Relaxed structures: F-43m AlAs(110) on Fm-3m CaSe(100)

3 cells of AlAs(110) on 4 of CaSe(100), with [001] along [001]; the film is strained by +4.5% and −1.5% in the plane and −1.2% along its normal. The learned potential PET-MAD placed the film on the substrate, for up to three pairs of terminations. DFT then relaxed up to 6 Å on each side of the interface, with the rest of the substrate held and the rest of the film rigid, and the same atoms of each slab alone.

The interface (27 Al, 27 As, 28 Ca and 28 Se atoms), relaxed in r2SCAN+rVV10:
110
Lattice="4.1864 4.1864 0 -8.3727 8.3727 0 0 0 50.4" pbc="T T F"
Se -2.093 2.092 6.752
Se 2.094 2.092 6.752
Se -6.279 6.279 6.752
Se -2.093 6.279 6.752
Ca 0.001 -0.001 6.864
Ca -4.186 4.185 6.864
Ca 0.001 4.185 6.864
Ca -4.186 8.372 6.864
Ca -2.093 2.093 9.718
Ca 2.094 2.093 9.718
Ca -6.279 6.279 9.718
Ca -2.093 6.279 9.718
Se -0.002 4.186 9.759
Se 4.185 4.186 9.759
Se -4.188 8.372 9.759
Se -0.002 8.372 9.759
Ca 0 0 12.697
Se -2.093 2.093 12.697
Se 2.093 2.093 12.697
Ca -4.186 4.186 12.697
Ca 0 4.186 12.697
Se -6.28 6.28 12.697
Se -2.093 6.279 12.697
Ca -4.186 8.373 12.697
Se 0 0 15.657
Ca -2.093 2.093 15.657
Ca 2.093 2.093 15.657
Se -4.186 4.186 15.657
Se 0 4.186 15.657
Ca -6.28 6.279 15.657
Ca -2.093 6.279 15.657
Se -4.186 8.373 15.657
Ca 0 0 18.617
Se -2.093 2.093 18.617
Se 2.093 2.093 18.617
Ca -4.186 4.186 18.617
Ca 0 4.186 18.617
Se -6.28 6.28 18.617
Se -2.093 6.279 18.617
Ca -4.186 8.373 18.617
Ca -2.087 2.097 21.515
Se -4.181 8.377 21.541
Se 4.146 4.203 21.57
Ca -6.275 6.284 21.593
Ca -2.104 6.271 21.555
Se 0.018 8.332 21.57
Ca -6.288 10.453 21.555
Se 0.006 4.192 21.682
Se -2.141 6.251 24.392
Se -6.307 10.415 24.39
Ca -4.183 8.374 24.527
Ca -0.056 8.384 24.469
Ca -4.174 12.5 24.47
Se -6.261 6.297 24.568
Ca 0.043 4.228 24.789
Se -2.015 2.167 25.222
As 2.032 3.469 27.564
As -0.7 6.194 27.564
As -3.615 8.924 27.595
Al 1.716 5.884 27.688
Al -1.34 8.403 28.19
Al -4.132 11.201 28.189
Al 1.085 2.501 29.6
As -1.346 2.818 29.585
Al -1.666 5.248 29.602
Al -4.563 7.974 29.638
As -4.143 5.557 29.662
As -6.979 8.396 29.662
As 2.1 3.486 31.633
Al 1.78 5.944 31.584
As -0.678 6.264 31.633
Al -1.036 8.699 31.65
As -3.489 9.049 31.614
Al -3.838 11.502 31.649
Al 1.063 2.437 33.603
As -1.379 2.786 33.603
Al -1.728 5.228 33.603
As -4.17 5.577 33.603
Al -4.519 8.018 33.603
As -6.961 8.367 33.603
As 2.11 3.483 35.582
Al 1.761 5.925 35.582
As -0.681 6.274 35.582
Al -1.03 8.716 35.582
As -3.472 9.065 35.582
Al -3.821 11.507 35.582
Al 1.063 2.437 37.56
As -1.379 2.786 37.56
Al -1.728 5.228 37.56
As -4.17 5.577 37.56
Al -4.519 8.018 37.56
As -6.961 8.367 37.56
As 2.093 3.465 39.549
Al 1.753 5.916 39.519
As -0.698 6.255 39.549
Al -1.038 8.707 39.519
As -3.489 9.046 39.549
Al -3.828 11.498 39.519
As -1.371 2.789 41.5
As -4.162 5.58 41.5
As -6.953 8.371 41.5
Al 1.075 2.443 41.597
Al -1.716 5.234 41.597
Al -4.507 8.025 41.597
Al 1.452 5.621 42.988
Al -1.339 8.412 42.988
Al -4.13 11.203 42.988
As 2.005 3.381 43.666
As -0.786 6.172 43.666
As -3.577 8.963 43.666

The strained slab of F-43m AlAs(110) alone (27 Al and 27 As atoms), relaxed in r2SCAN+rVV10:
54
Lattice="4.1864 4.1864 0 -8.3727 8.3727 0 0 0 30.24" pbc="T T F"
As 2.001 3.378 7.027
As -0.789 6.168 7.027
As -3.58 8.96 7.027
Al 1.452 5.619 7.711
Al -1.339 8.41 7.711
Al -4.13 11.201 7.711
Al 1.068 2.442 9.104
Al -1.723 5.233 9.105
Al -4.514 8.024 9.104
As -1.375 2.79 9.194
As -4.166 5.581 9.194
As -6.957 8.372 9.194
As 2.086 3.46 11.148
As -0.704 6.251 11.148
As -3.495 9.042 11.148
Al 1.748 5.913 11.182
Al -1.043 8.704 11.182
Al -3.834 11.495 11.182
Al 1.056 2.431 13.142
As -1.386 2.78 13.142
Al -1.735 5.222 13.142
As -4.177 5.571 13.142
Al -4.526 8.012 13.142
As -6.968 8.361 13.142
As 2.102 3.477 15.12
Al 1.754 5.919 15.12
As -0.688 6.268 15.12
Al -1.037 8.71 15.12
As -3.479 9.059 15.12
Al -3.828 11.501 15.12
Al 1.056 2.431 17.099
As -1.386 2.78 17.099
Al -1.735 5.222 17.099
As -4.177 5.571 17.099
Al -4.526 8.012 17.099
As -6.968 8.361 17.099
As 2.085 3.459 19.088
Al 1.746 5.91 19.058
As -0.705 6.25 19.088
Al -1.045 8.701 19.058
As -3.496 9.04 19.088
Al -3.836 11.492 19.058
As -1.379 2.783 21.039
As -4.17 5.574 21.039
As -6.96 8.365 21.039
Al 1.068 2.437 21.136
Al -1.723 5.228 21.136
Al -4.514 8.019 21.136
Al 1.444 5.615 22.527
Al -1.347 8.406 22.527
Al -4.138 11.197 22.527
As 1.997 3.375 23.205
As -0.794 6.166 23.205
As -3.584 8.957 23.205
